Relaxed surfaces of PdAgO2 (I41/amd)

Miller indices refer to the conventional cell with roughly a = 6.2 Å, c = 11.0 Å. A slab's termination, or an adsorbate's site, needn't be the most stable one. Unless it was free, the lattice is the bulk crystal's, which may come from another functional.

A (101) slab (8 Ag, 16 O and 8 Pd atoms, net moment 0.3 μB), relaxed in r2SCAN with the first 16 atoms held:
32
Lattice="6.3043 0 0 -3.1522 6.2942 0 0 0 23.9494" pbc="T T F"
O 0.089 0.434 9.774
O 3.063 0.434 9.774
Pd 1.576 1.569 10.533
Ag 4.728 1.569 10.533
Ag 0 4.716 10.533
Ag 3.152 4.716 10.533
O 0.089 2.703 11.293
O 3.063 2.703 11.293
O -0.089 5.061 12.657
O 3.241 5.061 12.657
Pd 0 3.137 13.262
Pd 3.152 3.137 13.262
Pd -1.576 6.284 13.262
Ag 1.576 6.284 13.262
O 0.089 1.213 13.867
O 3.063 1.213 13.867
O 0.097 1.951 7.247
O 3.055 1.951 7.247
Pd 0.039 0.099 7.797
Pd 3.113 0.099 7.797
Ag 4.728 3.145 7.781
Pd 1.576 3.169 7.836
O 0.049 4.426 8.353
O 3.103 4.426 8.353
O -0.032 3.585 15.254
O 3.184 3.585 15.254
Pd -1.576 4.814 15.835
Ag 1.576 4.778 15.887
Ag -0.021 1.599 16.15
Ag 3.173 1.599 16.15
O -0.024 5.851 16.588
O 3.176 5.851 16.588

A (101) slab (8 Ag, 16 O and 8 Pd atoms), relaxed in r2SCAN with the first 16 atoms held:
32
Lattice="6.3043 0 0 -3.1522 6.2942 0 0 0 23.9494" pbc="T T F"
O 0.097 1.951 5.997
O 3.055 1.951 5.997
Pd 0.039 0.099 6.547
Pd 3.113 0.099 6.547
Ag 4.728 3.145 6.531
Pd 1.576 3.169 6.586
O 0.049 4.426 7.103
O 3.103 4.426 7.103
O 0.089 0.434 8.524
O 3.063 0.434 8.524
Pd 1.576 1.569 9.283
Ag 4.728 1.569 9.283
Ag 0 4.716 9.283
Ag 3.152 4.716 9.283
O 0.089 2.703 10.043
O 3.063 2.703 10.043
O -0.047 5.048 11.427
O 3.199 5.048 11.427
Ag 4.728 0.024 11.952
Pd 0.054 3.115 12.02
Pd 3.098 3.115 12.02
Pd -1.576 6.283 11.953
O 0.08 1.202 12.504
O 3.072 1.202 12.504
O -0.015 3.513 14.015
O 3.167 3.513 14.015
Pd -1.576 4.738 14.578
Ag 1.576 4.713 14.635
Ag -0.008 1.52 14.864
Ag 3.161 1.52 14.864
O -0.024 5.785 15.316
O 3.176 5.785 15.316

A (101) slab (8 Ag, 16 O and 8 Pd atoms, net moment 0.3 μB), relaxed in r2SCAN with the first 16 atoms held:
32
Lattice="6.3043 0 0 -3.1522 6.2942 0 0 0 23.9494" pbc="T T F"
O -0.024 5.851 6.112
O 3.176 5.851 6.112
Ag -0.021 1.599 6.549
Ag 3.173 1.599 6.549
Ag 1.576 4.778 6.812
Pd -1.576 4.814 6.864
O -0.032 3.585 7.445
O 3.184 3.585 7.445
O 0.089 1.213 8.832
O 3.063 1.213 8.832
Pd 0 3.137 9.438
Pd 3.152 3.137 9.438
Pd -1.576 6.284 9.438
Ag 1.576 6.284 9.438
O -0.089 5.061 10.043
O 3.241 5.061 10.043
O 0.093 2.696 11.399
O 3.059 2.696 11.399
Ag 4.728 1.545 12.11
Pd 1.576 1.558 12.143
Ag -0.007 4.691 12.188
Ag 3.159 4.691 12.188
O 0.1 0.426 12.9
O 3.052 0.426 12.9
O 0.05 4.425 14.364
O 3.102 4.425 14.364
Pd 0.037 0.101 14.888
Pd 3.115 0.101 14.888
Ag 4.728 3.145 14.925
Pd 1.576 3.17 14.871
O 0.098 1.95 15.443
O 3.055 1.95 15.443

A (101) slab with H2O added as an adsorbate (8 Ag, 2 H, 17 O and 8 Pd atoms, net moment 0.2 μB), relaxed in r2SCAN with the first 16 atoms held:
35
Lattice="6.3043 0 0 -3.1522 6.2942 0 0 0 23.9494" pbc="T T F"
O -0.024 5.851 6.112
O 3.176 5.851 6.112
Ag -0.021 1.599 6.549
Ag 3.173 1.599 6.549
Ag 1.576 4.778 6.812
Pd -1.576 4.814 6.864
O -0.032 3.585 7.445
O 3.184 3.585 7.445
O 0.089 1.213 8.832
O 3.063 1.213 8.832
Pd 0 3.137 9.438
Pd 3.152 3.137 9.438
Pd -1.576 6.284 9.438
Ag 1.576 6.284 9.438
O -0.089 5.061 10.043
O 3.241 5.061 10.043
O 0.101 2.697 11.4
O 3.06 2.695 11.4
Ag 4.736 1.549 12.125
Pd 1.577 1.552 12.138
Ag -0.014 4.69 12.185
Ag 3.144 4.693 12.174
O 0.105 0.409 12.921
O 3.056 0.426 12.884
O 3.072 4.405 14.325
O 0.029 4.423 14.354
Pd 0.016 0.072 14.877
Pd 3.073 0.092 14.885
Ag 4.692 3.137 14.916
Pd 1.548 3.17 14.877
O 3.011 1.938 15.461
O 0.062 1.958 15.478
H -0.061 0.905 16.993
O 3.087 6.21 17.012
H 2.201 5.938 17.277

A (101) slab with NH3 added as an adsorbate (8 Ag, 3 H, 1 N, 16 O and 8 Pd atoms, net moment 0.3 μB), relaxed in r2SCAN with the first 16 atoms held:
36
Lattice="6.3043 0 0 -3.1522 6.2942 0 0 0 23.9494" pbc="T T F"
O -0.024 5.851 6.112
O 3.176 5.851 6.112
Ag -0.021 1.599 6.549
Ag 3.173 1.599 6.549
Ag 1.576 4.778 6.812
Pd -1.576 4.814 6.864
O -0.032 3.585 7.445
O 3.184 3.585 7.445
O 0.089 1.213 8.832
O 3.063 1.213 8.832
Pd 0 3.137 9.438
Pd 3.152 3.137 9.438
Pd -1.576 6.284 9.438
Ag 1.576 6.284 9.438
O -0.089 5.061 10.043
O 3.241 5.061 10.043
O 0.11 2.69 11.402
O 3.074 2.696 11.398
Pd 1.604 1.545 12.132
Ag 4.748 1.536 12.125
Ag 0.052 4.69 12.175
Ag 3.208 4.685 12.176
O 0.132 0.415 12.883
O 3.076 0.407 12.922
O 0.208 4.359 14.319
O 3.251 4.372 14.332
Pd 0.219 0.04 14.884
Pd 3.255 0.023 14.887
Ag -1.418 3.067 14.875
Pd 1.736 3.111 14.864
O 0.273 1.886 15.473
O 3.218 1.911 15.47
H 0.935 4.953 16.929
N 0.41 5.822 16.874
H 4.082 0.293 17.29
H -0.469 5.717 17.368
